Relaxed structures: I4/mmm Rb2HgO2(001) on Fd-3m Ge(110)

4 cells of Rb2HgO2(001) on 3 of Ge(110), with [010] along [1-10]; the film is strained by +3.8% and −2.1% in the plane and −0.3% along its normal. The learned potential PET-MAD placed the film on the substrate, for up to three pairs of terminations. DFT then relaxed up to 6 Å on each side of the interface, with the rest of the substrate held and the rest of the film rigid, and the same atoms of each slab alone.

The interface (66 Ge, 6 H, 12 Hg, 24 O and 24 Rb atoms), relaxed in r2SCAN+rVV10:
132
Lattice="4.0008 0 0 0 16.974 0 0 0 57.6" pbc="T T F"
H 0.011 1.942 6.974
H 2.002 5.136 6.97
H 0.011 7.6 6.974
H 2.002 10.793 6.97
H 0.011 13.258 6.974
H 2.002 16.451 6.97
Ge 0.004 2.852 8.216
Ge 2.004 4.229 8.216
Ge 0.004 8.509 8.216
Ge 2.004 9.887 8.216
Ge 0.004 14.168 8.216
Ge 2.004 15.545 8.216
Ge 2.004 0.001 10.187
Ge 0.004 1.418 10.187
Ge 2.004 5.659 10.187
Ge 0.004 7.076 10.187
Ge 2.004 11.317 10.187
Ge 0.004 12.734 10.187
Ge 0.002 2.829 12.189
Ge 2.003 4.246 12.189
Ge 0.002 8.487 12.189
Ge 2.003 9.904 12.189
Ge 0.002 14.145 12.189
Ge 2.003 15.562 12.189
Ge 2 0 14.19
Ge 0 1.415 14.19
Ge 2 5.658 14.19
Ge 0 7.072 14.19
Ge 2 11.316 14.19
Ge 0 12.73 14.19
Ge 0 2.829 16.19
Ge 2 4.244 16.19
Ge 0 8.487 16.19
Ge 2 9.902 16.19
Ge 0 14.145 16.19
Ge 2 15.559 16.19
Ge 2 0 18.191
Ge 0 1.415 18.191
Ge 2 5.658 18.191
Ge 0 7.072 18.191
Ge 2 11.316 18.191
Ge 0 12.73 18.191
Ge 0 2.829 20.191
Ge 2 4.244 20.191
Ge 0 8.487 20.191
Ge 2 9.902 20.191
Ge 0 14.145 20.191
Ge 2 15.559 20.191
Ge 2 0 22.192
Ge 0 1.415 22.192
Ge 2 5.658 22.192
Ge 0 7.072 22.192
Ge 2 11.316 22.192
Ge 0 12.73 22.192
Ge 4 2.837 24.196
Ge 1.999 4.269 24.224
Ge 4 8.504 24.185
Ge 1.999 9.93 24.22
Ge 4 14.154 24.175
Ge 2 15.571 24.212
Ge 4 1.375 26.202
Ge 3.998 7.099 26.217
Ge 4 12.759 26.208
Ge 1.998 5.659 26.261
Ge 2 11.315 26.26
Ge 2 16.908 26.273
Ge 3.997 3.24 27.73
Ge 3.995 8.982 27.746
Ge 3.997 14.607 27.781
Ge 1.996 4.462 28.485
Ge 1.994 10.208 28.542
Ge 1.996 15.816 28.586
Rb 3.955 12.938 31.438
Rb 3.976 0.28 31.507
Rb 3.975 4.575 31.619
Rb 3.964 8.768 31.586
O 1.975 15.075 32.022
O 1.978 2.405 32.062
O 1.972 6.696 32.107
O 1.96 10.889 32.083
Hg 1.96 2.387 34.017
Hg 1.951 10.883 34.038
Hg 1.958 15.09 33.98
Hg 1.957 6.661 34.059
O 1.943 2.377 35.986
O 1.943 6.623 36.024
O 1.944 10.871 36.006
O 1.943 15.111 35.952
Rb 3.946 0.261 36.372
Rb 3.946 4.505 36.372
Rb 3.946 8.748 36.372
Rb 3.946 12.992 36.372
Rb 1.946 2.383 38.727
Rb 1.946 6.626 38.727
Rb 1.946 10.87 38.727
Rb 1.946 15.113 38.727
O 3.947 0.261 39.119
O 3.947 4.505 39.119
O 3.947 8.748 39.119
O 3.947 12.992 39.119
Hg 3.946 0.261 41.104
Hg 3.946 4.505 41.104
Hg 3.946 8.748 41.104
Hg 3.946 12.992 41.104
O 3.947 0.261 43.088
O 3.947 4.504 43.088
O 3.947 8.748 43.088
O 3.947 12.991 43.088
Rb 1.946 2.383 43.48
Rb 1.946 6.626 43.48
Rb 1.946 10.87 43.48
Rb 1.946 15.113 43.48
Rb 3.946 0.261 45.836
Rb 3.946 4.505 45.836
Rb 3.946 8.748 45.836
Rb 3.946 12.992 45.836
O 1.946 2.383 46.228
O 1.946 6.626 46.228
O 1.946 10.87 46.228
O 1.946 15.113 46.228
Hg 1.949 2.386 48.196
Hg 1.949 6.629 48.196
Hg 1.949 10.873 48.196
Hg 1.949 15.116 48.196
O 1.953 2.387 50.167
O 1.953 6.631 50.167
O 1.953 10.874 50.167
O 1.953 15.118 50.167
Rb 3.95 0.264 50.626
Rb 3.95 4.508 50.626
Rb 3.95 8.751 50.626
Rb 3.95 12.995 50.626

The strained slab of I4/mmm Rb2HgO2(001) alone (12 Hg, 24 O and 24 Rb atoms), relaxed in r2SCAN+rVV10:
60
Lattice="4.0008 0 0 0 16.974 0 0 0 33.6" pbc="T T F"
Rb 3.953 0.268 7.34
Rb 3.953 4.511 7.34
Rb 3.952 8.755 7.34
Rb 3.952 12.998 7.34
O 1.955 2.393 7.746
O 1.954 6.637 7.746
O 1.954 10.88 7.746
O 1.954 15.124 7.746
Hg 1.945 2.385 9.713
Hg 1.945 6.628 9.713
Hg 1.945 10.872 9.713
Hg 1.945 15.115 9.713
O 1.935 2.376 11.68
O 1.935 6.62 11.68
O 1.935 10.863 11.68
O 1.935 15.107 11.68
Rb 3.938 0.255 12.08
Rb 3.938 4.499 12.08
Rb 3.938 8.742 12.08
Rb 3.938 12.986 12.08
Rb 1.937 2.377 14.435
Rb 1.937 6.621 14.435
Rb 1.937 10.864 14.435
Rb 1.937 15.108 14.435
O 3.938 0.255 14.827
O 3.938 4.499 14.827
O 3.938 8.742 14.827
O 3.938 12.986 14.827
Hg 3.937 0.256 16.812
Hg 3.937 4.499 16.812
Hg 3.937 8.742 16.812
Hg 3.937 12.986 16.812
O 3.938 0.255 18.797
O 3.938 4.499 18.797
O 3.938 8.742 18.797
O 3.938 12.986 18.797
Rb 1.937 2.377 19.189
Rb 1.937 6.621 19.189
Rb 1.937 10.864 19.189
Rb 1.937 15.108 19.189
Rb 3.938 0.256 21.544
Rb 3.938 4.499 21.544
Rb 3.938 8.742 21.544
Rb 3.938 12.986 21.544
O 1.937 2.377 21.936
O 1.937 6.621 21.936
O 1.937 10.864 21.936
O 1.937 15.108 21.936
Hg 1.94 2.38 23.904
Hg 1.94 6.623 23.904
Hg 1.94 10.867 23.904
Hg 1.94 15.111 23.904
O 1.944 2.382 25.875
O 1.944 6.625 25.875
O 1.944 10.869 25.875
O 1.944 15.112 25.875
Rb 3.942 0.259 26.334
Rb 3.942 4.502 26.334
Rb 3.942 8.745 26.334
Rb 3.942 12.989 26.334
